Relaxed point defects in KIn5S7 (P21/m)

Each is one defect in a periodic cell, named by the atoms that it adds and removes. Nearby atoms may have rearranged, and its site needn't be the most stable one. Unless it was free, the lattice is the bulk crystal's, which may come from another functional.

S in place of one K atom (In30K5S43, charge -1), relaxed in r2SCAN:
78
Lattice="-9.1435 3.907 0.0348 0 11.7209 0 3.7996 3.907 -17.1979" pbc="T T T"
S 0.669 8.8 -16.654
In -3.979 12.644 -16.604
S 0.639 12.677 -16.642
In -4.004 16.606 -16.613
S 0.605 16.636 -16.628
In -4.051 8.74 -16.48
S -5.52 18.516 -15.751
S -5.42 10.725 -15.655
S -5.389 14.623 -15.678
In -0.917 6.83 -15.489
In -0.909 10.783 -15.514
In -0.959 14.675 -15.46
S -2.311 8.821 -14.656
S -2.399 12.702 -14.632
S -2.429 16.634 -14.636
S 0.535 6.859 -13.269
S 0.52 10.748 -13.259
K -5.982 12.576 -13.259
S 0.497 14.619 -13.291
K -6.038 16.578 -13.314
S -5.119 7.674 -12.866
In -0.172 4.882 -11.892
In -0.375 8.788 -11.913
In -0.363 12.707 -11.882
S -4.277 14.656 -11.5
S -4.244 10.736 -11.405
S -4.22 6.97 -11.233
In -2.699 4.767 -10.634
In -2.847 12.689 -10.623
In -2.72 8.941 -10.409
S 1.726 12.725 -10.158
S 1.743 4.911 -10.091
S 1.742 8.819 -10.148
In -5.742 10.796 -9.311
In -5.746 14.684 -9.347
In -5.783 6.873 -9.19
S -1.144 6.882 -8.718
S -1.145 10.761 -8.709
S -1.141 14.684 -8.734
S -4.123 4.911 -8.491
S -4.163 12.765 -8.43
S -4.184 8.879 -8.304
In 0.43 12.726 -7.853
In 0.42 4.917 -7.846
In 0.432 8.814 -7.841
S -7.071 6.857 -6.955
S -7.062 10.791 -6.994
S -7.057 14.69 -7.028
In -2.501 6.864 -6.576
In -2.53 10.751 -6.567
In -2.531 14.67 -6.608
S -1.072 4.897 -5.718
S -1.068 8.822 -5.691
S -1.074 12.725 -5.728
In -4.954 6.852 -5.258
In -5.001 10.792 -5.298
In -4.991 14.679 -5.297
S -5.901 8.816 -3.96
K 0.643 2.948 -3.903
S -5.909 4.901 -3.938
K 0.646 6.833 -3.926
K 0.647 10.773 -3.903
S -5.918 12.738 -3.935
S -3.041 2.933 -2.588
S -3.045 6.837 -2.598
S -3.058 10.746 -2.586
In -4.497 4.881 -1.7
In -4.512 8.773 -1.699
In -4.505 12.714 -1.692
S -0.019 4.883 -1.554
S -0.007 8.741 -1.594
S 0.024 1.013 -1.539
In -1.415 10.744 -0.718
In -1.457 2.929 -0.602
S -6.07 2.961 -0.586
In -1.463 6.824 -0.609
S -6.062 6.865 -0.613
S -6.042 10.762 -0.58

S in place of one K atom (In30K5S43, charge -3), loosely relaxed in r2SCAN:
78
Lattice="-9.1435 3.907 0.0348 0 11.7209 0 3.7996 3.907 -17.1979" pbc="T T T"
S 0.691 8.829 -16.685
In -3.854 8.959 -16.706
S 0.66 12.708 -16.675
S 0.674 16.643 -16.704
In -3.957 12.737 -16.618
In -3.866 16.52 -16.591
S -5.266 18.732 -15.783
S -5.291 10.8 -15.691
S -5.33 14.675 -15.582
In -0.878 6.893 -15.449
In -0.873 10.756 -15.44
In -0.866 14.668 -15.424
S -2.352 8.836 -14.624
S -2.362 12.698 -14.639
S -2.348 16.651 -14.595
S -5.812 7.846 -14.061
K -5.987 12.58 -13.277
S 0.552 6.821 -13.154
K -6.011 16.656 -13.226
S 0.549 10.724 -13.141
S 0.422 14.559 -13.089
In -0.235 4.859 -11.781
In -0.334 8.747 -11.809
In -0.385 12.637 -11.757
S -4.333 10.676 -11.469
S -4.216 6.751 -11.363
S -4.271 14.632 -11.441
In -2.858 8.762 -10.654
In -2.751 4.843 -10.579
In -2.896 12.611 -10.629
S 1.776 4.84 -10.075
S 1.757 8.778 -10.118
S 1.761 12.673 -10.102
In -5.702 6.798 -9.259
In -5.751 10.712 -9.302
In -5.736 14.634 -9.276
S -1.049 6.825 -8.736
S -1.084 10.73 -8.709
S -1.082 14.615 -8.731
S -4.118 4.825 -8.38
S -4.119 8.784 -8.414
S -4.152 12.666 -8.414
In 0.466 4.844 -7.801
In 0.46 8.792 -7.797
In 0.469 12.685 -7.785
S -7.02 6.824 -6.954
S -7.041 10.74 -6.965
S -7.04 14.642 -6.955
In -2.533 6.83 -6.676
In -2.531 10.74 -6.621
In -2.532 14.644 -6.646
S -1.096 4.884 -5.719
S -1.105 8.787 -5.705
S -1.1 12.696 -5.696
In -4.957 10.761 -5.225
In -4.85 6.85 -5.091
In -4.887 14.661 -5.128
K 0.611 2.97 -3.925
S -5.984 4.895 -3.919
K 0.574 6.884 -3.877
S -5.984 8.824 -3.925
K 0.612 10.75 -3.903
S -5.978 12.701 -3.925
S -3.077 2.966 -2.72
S -3.089 6.866 -2.724
S -3.088 10.782 -2.718
In -4.47 8.823 -1.767
In -4.482 4.893 -1.744
In -4.504 12.747 -1.732
S -0.043 1.039 -1.619
S -0.044 4.952 -1.565
S -0.024 8.872 -1.466
S -6.024 6.859 -0.653
In -1.537 10.846 -0.653
S -6.06 2.931 -0.64
In -1.464 2.974 -0.593
S -6.083 10.76 -0.628
In -1.493 6.88 -0.54

S in place of one K atom (In30K5S43, charge +2, atomic moments summing to 0.7 μB), loosely relaxed in r2SCAN:
78
Lattice="-9.1435 3.907 0.0348 0 11.7209 0 3.7996 3.907 -17.1979" pbc="T T T"
S 0.685 8.788 -16.608
In -3.955 12.686 -16.561
S 0.686 12.688 -16.609
S 0.671 16.594 -16.632
In -3.963 8.81 -16.514
In -3.962 16.646 -16.543
S -5.365 10.736 -15.606
S -5.357 14.656 -15.643
S -5.369 18.596 -15.613
In -0.865 6.788 -15.523
In -0.859 10.757 -15.538
In -0.906 14.654 -15.506
S -2.241 8.774 -14.568
S -2.306 12.675 -14.604
S -2.331 16.6 -14.596
S 0.59 6.837 -13.298
S 0.562 10.733 -13.27
K -5.975 12.67 -13.276
S 0.563 14.632 -13.292
K -5.971 16.642 -13.292
S -4.953 8.789 -12.666
In -0.555 8.762 -12.184
In -0.417 12.682 -12.059
In -0.295 4.895 -12.033
S -4.393 7.152 -11.593
S -4.398 10.426 -11.597
S -4.223 14.654 -11.498
In -2.585 4.672 -10.455
In -2.612 12.935 -10.413
In -2.52 8.796 -10.165
S 1.641 8.773 -10.194
S 1.628 12.702 -10.19
S 1.584 4.88 -10.101
In -5.818 14.633 -9.464
In -5.904 6.873 -9.324
In -5.928 10.736 -9.329
S -1.327 14.648 -8.762
S -1.244 6.88 -8.74
S -1.227 10.699 -8.74
S -4.271 4.995 -8.625
S -4.267 12.593 -8.588
S -4.334 8.808 -8.432
In 0.493 12.682 -7.853
In 0.478 4.891 -7.773
In 0.45 8.787 -7.837
S -7.035 14.647 -7.102
S -7.106 6.825 -7.011
S -7.091 10.761 -6.992
In -2.565 6.862 -6.553
In -2.552 10.72 -6.536
In -2.561 14.636 -6.504
S -1.089 4.883 -5.778
S -1.05 12.694 -5.811
S -1.066 8.791 -5.733
In -5.053 14.652 -5.307
In -4.95 6.838 -5.182
In -4.971 10.746 -5.214
K 0.617 2.924 -3.866
S -5.913 4.87 -3.946
K 0.618 6.841 -3.864
S -5.916 8.793 -3.928
K 0.606 10.745 -3.861
S -5.91 12.711 -3.941
S -3.016 2.935 -2.556
S -3.038 6.847 -2.585
S -3.009 10.753 -2.587
In -4.459 4.881 -1.685
In -4.451 8.808 -1.683
In -4.456 12.693 -1.693
S 0.013 0.972 -1.497
S -0.006 4.889 -1.512
S 0.003 8.792 -1.495
S -6.029 2.933 -0.56
In -1.404 2.923 -0.573
S -6.042 6.796 -0.555
In -1.432 6.838 -0.584
S -6.033 10.692 -0.576
In -1.417 10.756 -0.577

S in place of one K atom (In30K5S43, charge -2, atomic moments summing to 0.6 μB), relaxed in r2SCAN:
78
Lattice="-9.1435 3.907 0.0348 0 11.7209 0 3.7996 3.907 -17.1979" pbc="T T T"
S 0.687 8.823 -16.675
In -3.866 8.957 -16.708
S 0.649 16.635 -16.665
In -3.971 12.731 -16.614
S 0.645 12.704 -16.648
In -3.879 16.522 -16.595
S -5.283 18.728 -15.774
S -5.329 10.792 -15.703
S -5.368 14.672 -15.605
In -0.898 6.882 -15.443
In -0.885 10.77 -15.445
In -0.908 14.669 -15.408
S -2.347 8.838 -14.641
S -2.387 12.698 -14.633
S -2.371 16.648 -14.591
S -5.776 7.827 -14.036
K -5.987 12.574 -13.27
S 0.544 6.823 -13.199
S 0.542 10.723 -13.182
K -6.005 16.636 -13.214
S 0.419 14.559 -13.138
In -0.241 4.859 -11.809
In -0.346 8.75 -11.837
In -0.382 12.637 -11.777
S -4.322 10.678 -11.463
S -4.214 6.75 -11.36
S -4.263 14.627 -11.439
In -2.75 4.841 -10.572
In -2.854 8.76 -10.641
In -2.883 12.612 -10.621
S 1.764 4.837 -10.089
S 1.745 8.774 -10.127
S 1.751 12.673 -10.11
In -5.701 6.802 -9.268
In -5.754 10.711 -9.315
In -5.735 14.633 -9.291
S -1.075 6.826 -8.717
S -1.103 10.73 -8.696
S -1.093 14.618 -8.715
S -4.123 4.824 -8.38
S -4.127 8.787 -8.411
S -4.165 12.67 -8.423
In 0.458 4.85 -7.816
In 0.448 8.792 -7.809
In 0.457 12.681 -7.795
S -7.021 6.823 -6.97
S -7.039 10.744 -6.978
S -7.04 14.642 -6.972
In -2.515 6.835 -6.637
In -2.511 10.743 -6.586
In -2.517 14.648 -6.62
S -1.08 4.886 -5.709
S -1.087 8.788 -5.688
S -1.082 12.702 -5.683
In -4.975 10.762 -5.28
In -4.901 6.848 -5.182
In -4.922 14.658 -5.201
K 0.638 2.976 -3.923
S -5.942 4.894 -3.931
K 0.608 6.884 -3.881
S -5.939 8.819 -3.935
K 0.633 10.754 -3.897
S -5.941 12.703 -3.931
S -3.046 2.969 -2.662
S -3.049 6.868 -2.662
S -3.073 10.783 -2.659
In -4.463 8.817 -1.754
In -4.473 4.899 -1.735
In -4.496 12.752 -1.719
S -0.034 1.046 -1.62
S -0.037 4.959 -1.565
S -0.029 8.873 -1.462
S -6.046 2.932 -0.613
In -1.453 2.982 -0.608
S -6.026 6.855 -0.637
In -1.484 6.882 -0.555
S -6.059 10.762 -0.59
In -1.524 10.862 -0.646

S in place of one In atom (In29K6S43, charge +1), relaxed in r2SCAN:
78
Lattice="-9.1435 3.907 0.0348 0 11.7209 0 3.7996 3.907 -17.1979" pbc="T T T"
In -4.073 8.804 -16.654
S 0.539 8.815 -16.643
In -4.019 12.719 -16.57
S 0.572 12.682 -16.574
In -4.01 16.585 -16.588
S 0.575 16.652 -16.562
S -5.476 10.766 -15.652
S -5.457 18.55 -15.664
In -1.056 6.845 -15.558
In -1.06 10.719 -15.551
S -5.467 14.649 -15.617
In -0.974 14.651 -15.46
S -2.532 8.778 -14.728
S -2.414 12.683 -14.594
S -2.427 16.601 -14.595
S 0.579 14.66 -13.265
S 0.395 7.111 -13.249
K -5.833 8.801 -13.232
S 0.401 10.449 -13.245
K -5.897 12.657 -13.158
K -5.83 16.641 -13.21
S -0.469 8.78 -12.344
In -0.271 4.849 -11.768
In -0.248 12.726 -11.787
S -4.055 6.963 -11.353
S -4.146 14.642 -11.434
S -3.992 10.621 -11.34
In -2.765 4.899 -10.562
In -2.727 12.698 -10.569
S 1.801 4.92 -10.18
S 1.823 12.66 -10.193
In -2.716 8.79 -10.068
S 2.001 8.777 -10.086
In -5.705 6.826 -9.314
In -5.624 14.577 -9.262
In -5.643 10.822 -9.242
S -1.18 6.988 -8.86
S -1.12 10.6 -8.835
S -1.037 14.664 -8.79
S -4.132 4.877 -8.423
S -3.947 12.702 -8.338
S -4.357 8.806 -8.181
In 0.56 8.794 -7.882
In 0.545 12.72 -7.862
In 0.577 4.833 -7.85
S -6.987 6.805 -7.015
S -7.062 10.738 -6.981
S -7.012 14.683 -7.014
In -2.471 6.871 -6.594
In -2.481 10.74 -6.587
In -2.488 14.624 -6.649
S -1.02 4.906 -5.844
S -1.011 8.802 -5.764
S -1.001 12.678 -5.808
In -4.938 10.749 -5.256
In -4.921 14.664 -5.25
In -4.905 6.837 -5.248
S -5.914 4.894 -3.953
S -5.905 8.788 -3.968
S -5.903 12.706 -3.957
K 0.629 2.943 -3.886
K 0.637 6.835 -3.883
K 0.66 10.73 -3.872
S -3.068 2.935 -2.572
S -3.067 6.858 -2.564
S -3.099 10.756 -2.521
In -4.527 4.895 -1.735
In -4.549 8.784 -1.691
In -4.544 12.716 -1.684
S -0.121 0.969 -1.546
S -0.076 4.892 -1.511
S -0.077 8.772 -1.518
S -6.134 2.879 -0.647
In -1.518 2.946 -0.587
In -1.508 6.832 -0.571
S -6.136 6.875 -0.641
In -1.512 10.703 -0.579
S -6.112 10.738 -0.546

S in place of one In atom (In29K6S43, charge -1), loosely relaxed in r2SCAN:
78
Lattice="-9.1435 3.907 0.0348 0 11.7209 0 3.7996 3.907 -17.1979" pbc="T T T"
S 0.615 12.872 -16.687
S 0.582 8.801 -16.603
In -4.016 8.857 -16.617
In -3.988 12.734 -16.563
In -3.996 16.619 -16.626
S 0.59 16.712 -16.554
S -5.433 14.671 -15.655
S -5.414 18.601 -15.675
S -5.453 10.809 -15.617
In -1.063 6.915 -15.461
In -0.976 10.819 -15.372
In -0.943 14.718 -15.439
S -2.5 8.876 -14.654
S -2.426 12.795 -14.597
S -2.463 16.644 -14.623
S 0.735 11.064 -13.595
K -5.863 16.635 -13.299
K -5.974 8.809 -13.24
K 2.848 8.789 -13.187
S 0.52 14.768 -13.221
S 0.049 7.022 -12.959
In -0.227 12.609 -11.963
S -0.693 8.623 -11.893
In -0.344 4.809 -11.651
S -4.249 14.53 -11.479
S -4.286 6.762 -11.444
S -4.124 10.629 -11.432
In -2.701 12.625 -10.682
In -2.876 4.768 -10.614
In -2.789 8.596 -10.534
S 1.776 12.607 -10.173
S 1.774 4.857 -10.133
S 2.014 8.694 -10.034
In -5.763 6.749 -9.313
In -5.654 14.52 -9.266
In -5.599 10.744 -9.248
S -1.068 10.576 -8.803
S -1.12 6.796 -8.689
S -1.021 14.614 -8.704
S -4.153 4.808 -8.433
S -4.171 8.708 -8.407
S -3.902 12.642 -8.407
In 0.534 8.705 -7.887
In 0.465 12.598 -7.891
In 0.494 4.847 -7.803
S -7.01 6.768 -7
S -7.007 14.622 -6.974
S -6.998 10.681 -6.941
In -2.452 10.682 -6.646
In -2.454 14.561 -6.591
In -2.418 6.805 -6.503
S -1.02 4.822 -5.676
S -0.986 8.769 -5.702
S -1 12.618 -5.736
In -4.951 6.821 -5.334
In -4.901 10.733 -5.266
In -4.937 14.646 -5.291
S -5.88 12.696 -3.952
K 0.669 2.913 -3.867
S -5.873 4.889 -3.942
K 0.695 6.82 -3.869
S -5.867 8.77 -3.948
K 0.691 10.745 -3.861
S -3.044 2.968 -2.564
S -3.053 10.839 -2.595
S -3.036 6.865 -2.543
In -4.501 4.915 -1.7
In -4.489 8.852 -1.721
In -4.518 12.757 -1.685
S -0.086 1.026 -1.513
S -0.041 4.9 -1.5
S -0.064 8.809 -1.543
S -6.098 2.969 -0.611
In -1.491 6.865 -0.567
S -6.074 10.829 -0.576
In -1.508 10.754 -0.585
In -1.527 2.99 -0.539
S -6.024 6.926 -0.528

S in place of one In atom (In29K6S43, charge -3), loosely relaxed in r2SCAN:
78
Lattice="-9.1435 3.907 0.0348 0 11.7209 0 3.7996 3.907 -17.1979" pbc="T T T"
S 0.742 16.5 -16.758
S 0.721 8.816 -16.68
S 0.725 12.746 -16.706
In -3.907 8.805 -16.64
In -3.889 12.718 -16.626
In -3.899 16.584 -16.637
S -5.317 10.771 -15.667
S -5.329 14.642 -15.665
S -5.313 18.548 -15.707
In -0.964 6.891 -15.367
In -0.884 10.769 -15.355
In -0.803 14.689 -15.329
S -2.417 8.824 -14.642
S -2.358 12.74 -14.621
S -2.392 16.606 -14.63
S 0.828 6.528 -13.731
S 0.639 10.863 -13.41
K -5.909 8.697 -13.292
K -6.037 16.614 -13.35
K 2.913 8.779 -13.215
S 0.471 14.759 -13.15
In -0.307 12.674 -12.015
In -0.476 5.82 -11.751
S -0.938 8.33 -11.627
S -4.472 6.746 -11.389
S -4.306 10.722 -11.429
S -4.269 14.592 -11.441
In -2.829 4.82 -10.597
In -2.742 12.636 -10.635
In -3.012 8.708 -10.548
S 1.655 5.017 -10.097
S 1.682 12.638 -10.106
S 1.89 8.808 -10.013
In -5.888 6.802 -9.297
In -5.755 10.778 -9.248
In -5.695 14.586 -9.239
S -1.149 10.662 -8.704
S -1.122 14.671 -8.708
S -1.2 6.814 -8.542
S -4.218 4.835 -8.404
S -4.281 8.768 -8.371
S -3.988 12.662 -8.361
In 0.415 8.761 -7.877
In 0.368 12.643 -7.868
In 0.4 4.905 -7.797
S -7.097 6.822 -6.974
S -7.066 10.742 -6.895
S -7.082 14.664 -6.919
In -2.535 10.743 -6.583
In -2.56 14.603 -6.616
In -2.451 6.816 -6.361
S -1.077 12.69 -5.7
S -1.079 4.802 -5.605
S -1.059 8.825 -5.638
In -5.024 6.83 -5.324
In -4.98 10.736 -5.266
In -5.013 14.654 -5.293
K 0.64 2.91 -3.878
S -5.89 4.888 -3.902
K 0.646 6.828 -3.89
S -5.904 8.772 -3.924
K 0.639 10.753 -3.897
S -5.899 12.698 -3.898
S -2.961 10.715 -2.713
S -2.94 2.929 -2.614
S -2.946 6.842 -2.63
In -4.387 12.666 -1.766
In -4.389 4.889 -1.725
In -4.414 8.799 -1.738
S 0.03 0.982 -1.551
S 0.027 8.782 -1.551
S 0.022 4.88 -1.54
In -1.447 6.827 -0.562
S -5.961 10.742 -0.552
In -1.459 10.735 -0.607
S -5.908 2.927 -0.541
In -1.442 2.933 -0.549
S -5.918 6.863 -0.546

S in place of one In atom (In29K6S43, charge -5), loosely relaxed in r2SCAN:
78
Lattice="-9.1435 3.907 0.0348 0 11.7209 0 3.7996 3.907 -17.1979" pbc="T T T"
S 0.572 12.684 -16.826
In -3.919 8.783 -16.559
S 0.713 8.756 -16.627
In -3.896 12.701 -16.621
In -3.932 16.613 -16.613
S 0.693 16.604 -16.618
S -5.293 18.544 -15.651
S -5.306 10.752 -15.572
S -5.358 14.664 -15.627
In -0.864 6.828 -15.471
In -0.911 10.691 -15.459
In -0.939 14.725 -15.454
S -2.351 12.714 -14.637
S -2.26 8.735 -14.397
S -2.299 16.667 -14.403
K -5.939 8.773 -13.255
K -5.945 12.714 -13.258
K -5.888 16.614 -13.253
S 0.648 6.841 -13.205
S 0.599 10.768 -13.186
S 0.591 14.634 -13.189
In -0.503 4.9 -12.062
In -0.5 8.785 -12.06
In -0.316 12.694 -11.821
S -4.25 6.845 -11.39
S -4.25 10.737 -11.42
S -4.245 14.667 -11.417
In -2.806 12.705 -10.569
In -2.774 4.903 -10.47
In -2.777 8.797 -10.476
S 1.735 4.892 -10.238
S 1.744 8.809 -10.224
S 1.751 12.698 -10.206
In -5.801 6.886 -9.278
In -5.833 10.752 -9.305
In -5.79 14.62 -9.282
S -1.202 14.662 -8.875
S -1.242 6.838 -8.835
S -1.178 10.733 -8.816
S -4.221 4.882 -8.381
S -4.202 8.818 -8.379
S -4.176 12.687 -8.414
In 0.461 4.886 -7.929
In 0.461 8.789 -7.908
In 0.472 12.708 -7.884
S -7.151 6.841 -7.088
S -7.165 10.756 -7.089
S -7.114 14.653 -7.053
In -2.587 6.841 -6.667
In -2.592 10.743 -6.675
In -2.577 14.648 -6.731
S -1.072 4.867 -5.856
S -1.054 8.794 -5.813
S -1.069 12.715 -5.838
In -4.676 14.646 -4.911
In -4.52 6.931 -4.684
In -4.568 10.664 -4.724
K 0.636 2.937 -3.955
S -5.942 4.911 -3.953
K 0.612 6.802 -3.964
S -5.987 8.784 -3.995
K 0.595 10.779 -3.951
S -5.978 12.685 -3.961
S -2.883 11.173 -2.882
S -2.824 6.401 -2.829
S -3.169 2.927 -2.662
In -4.521 4.895 -1.679
In -4.542 12.676 -1.697
S -0.087 8.804 -1.604
S -0.054 0.978 -1.522
S 0.017 4.853 -1.511
S -4.405 8.785 -1.251
In -1.523 10.736 -0.684
S -6.059 2.917 -0.576
In -1.486 6.846 -0.632
In -1.478 2.909 -0.52
S -6.211 11.022 -0.459
S -6.191 6.53 -0.447

S in place of one In atom (In29K6S43, charge -2, atomic moments summing to 0.6 μB), loosely relaxed in r2SCAN:
78
Lattice="-9.1435 3.907 0.0348 0 11.7209 0 3.7996 3.907 -17.1979" pbc="T T T"
S 0.678 8.82 -16.66
S 0.686 12.781 -16.666
S 0.674 16.567 -16.676
In -3.943 8.834 -16.587
In -3.921 12.726 -16.595
In -3.948 16.602 -16.614
S -5.378 14.654 -15.654
S -5.356 18.576 -15.675
S -5.367 10.789 -15.635
In -0.965 6.873 -15.463
In -0.871 14.684 -15.387
In -0.9 10.782 -15.342
S -2.407 8.816 -14.626
S -2.388 12.753 -14.613
S -2.403 16.62 -14.648
S 0.614 6.766 -13.542
S 0.587 10.87 -13.366
K -6.021 8.778 -13.284
K -6.051 16.621 -13.332
K -6.217 12.729 -13.17
S 0.459 14.773 -13.16
In -0.308 12.666 -11.951
In -0.394 5.26 -11.797
S -4.423 6.766 -11.472
S -0.764 8.058 -11.487
S -4.23 10.716 -11.487
S -4.284 14.601 -11.474
In -2.941 8.694 -10.675
In -2.768 12.682 -10.672
In -2.874 4.839 -10.625
S 1.693 4.948 -10.13
S 1.696 12.662 -10.133
S 1.948 8.789 -10.011
In -5.825 6.806 -9.332
In -5.696 10.769 -9.27
In -5.693 14.598 -9.262
S -1.102 10.637 -8.751
S -1.089 14.666 -8.696
S -1.174 6.805 -8.58
S -4.211 8.755 -8.461
S -4.197 4.859 -8.431
S -3.979 12.664 -8.41
In 0.468 8.746 -7.86
In 0.394 12.643 -7.87
In 0.425 4.896 -7.797
S -7.061 6.821 -6.997
S -7.037 10.722 -6.919
S -7.053 14.658 -6.936
In -2.49 10.712 -6.626
In -2.49 14.6 -6.579
In -2.442 6.824 -6.412
S -1.051 12.658 -5.698
S -1.055 4.827 -5.612
S -1.023 8.809 -5.646
In -5.005 6.839 -5.344
In -4.947 10.728 -5.28
In -4.982 14.658 -5.315
K 0.657 2.91 -3.869
S -5.867 4.895 -3.922
K 0.68 6.835 -3.873
S -5.882 8.774 -3.924
K 0.674 10.757 -3.869
S -5.872 12.7 -3.932
S -2.977 2.945 -2.583
S -2.988 6.862 -2.582
S -2.993 10.758 -2.643
In -4.433 4.903 -1.715
In -4.443 8.82 -1.711
In -4.435 12.699 -1.733
S 0 1 -1.509
S 0.004 4.891 -1.516
S -0.009 8.802 -1.53
S -5.992 2.934 -0.586
In -1.458 6.845 -0.563
S -6.002 10.763 -0.563
In -1.477 10.758 -0.58
In -1.462 2.961 -0.544
S -5.965 6.876 -0.518

S in place of one In atom (In29K6S43, charge -4, atomic moments summing to 0.6 μB), loosely relaxed in r2SCAN:
78
Lattice="-9.1435 3.907 0.0348 0 11.7209 0 3.7996 3.907 -17.1979" pbc="T T T"
S 0.553 12.698 -16.818
In -3.923 8.783 -16.557
S 0.708 8.756 -16.61
In -3.906 12.703 -16.633
In -3.932 16.611 -16.612
S 0.692 16.608 -16.604
S -5.393 14.663 -15.659
S -5.329 18.54 -15.676
S -5.338 10.754 -15.601
In -0.876 6.831 -15.467
In -0.939 10.681 -15.442
In -0.959 14.729 -15.441
S -2.366 12.709 -14.644
S -2.284 8.726 -14.397
S -2.313 16.671 -14.409
K -5.947 8.774 -13.257
K -5.954 12.713 -13.26
K -5.897 16.611 -13.254
S 0.629 6.838 -13.24
S 0.577 10.764 -13.227
S 0.572 14.633 -13.228
In -0.498 8.781 -12.052
In -0.497 4.9 -12.049
In -0.332 12.694 -11.839
S -4.255 6.846 -11.385
S -4.254 10.738 -11.417
S -4.248 14.666 -11.416
In -2.811 12.704 -10.555
In -2.781 4.902 -10.465
In -2.782 8.799 -10.469
S 1.725 4.889 -10.241
S 1.732 8.809 -10.228
S 1.736 12.69 -10.216
In -5.802 6.882 -9.282
In -5.832 10.754 -9.31
In -5.787 14.62 -9.289
S -1.216 14.659 -8.862
S -1.249 6.837 -8.82
S -1.185 10.736 -8.8
S -4.232 4.882 -8.38
S -4.216 8.82 -8.379
S -4.185 12.69 -8.407
In 0.463 4.882 -7.926
In 0.465 8.787 -7.906
In 0.475 12.711 -7.886
S -7.141 6.84 -7.09
S -7.159 10.753 -7.094
S -7.102 14.654 -7.054
In -2.571 10.741 -6.655
In -2.553 14.647 -6.707
In -2.566 6.841 -6.646
S -1.064 4.867 -5.842
S -1.043 8.794 -5.8
S -1.059 12.714 -5.827
In -4.704 14.648 -4.957
In -4.519 6.938 -4.698
In -4.556 10.657 -4.725
K 0.659 2.937 -3.971
K 0.639 6.803 -3.979
S -5.97 8.785 -3.979
K 0.618 10.779 -3.958
S -5.945 12.687 -3.952
S -5.914 4.909 -3.946
S -2.86 11.173 -2.854
S -2.811 6.404 -2.808
S -3.14 2.93 -2.617
In -4.509 4.895 -1.667
In -4.524 12.679 -1.683
S -0.079 8.805 -1.613
S -0.045 0.987 -1.526
S 0.016 4.85 -1.525
S -4.407 8.786 -1.255
In -1.473 6.852 -0.661
In -1.504 10.736 -0.7
S -6.047 2.914 -0.548
In -1.47 2.913 -0.549
S -6.172 6.535 -0.429
S -6.192 11.016 -0.447
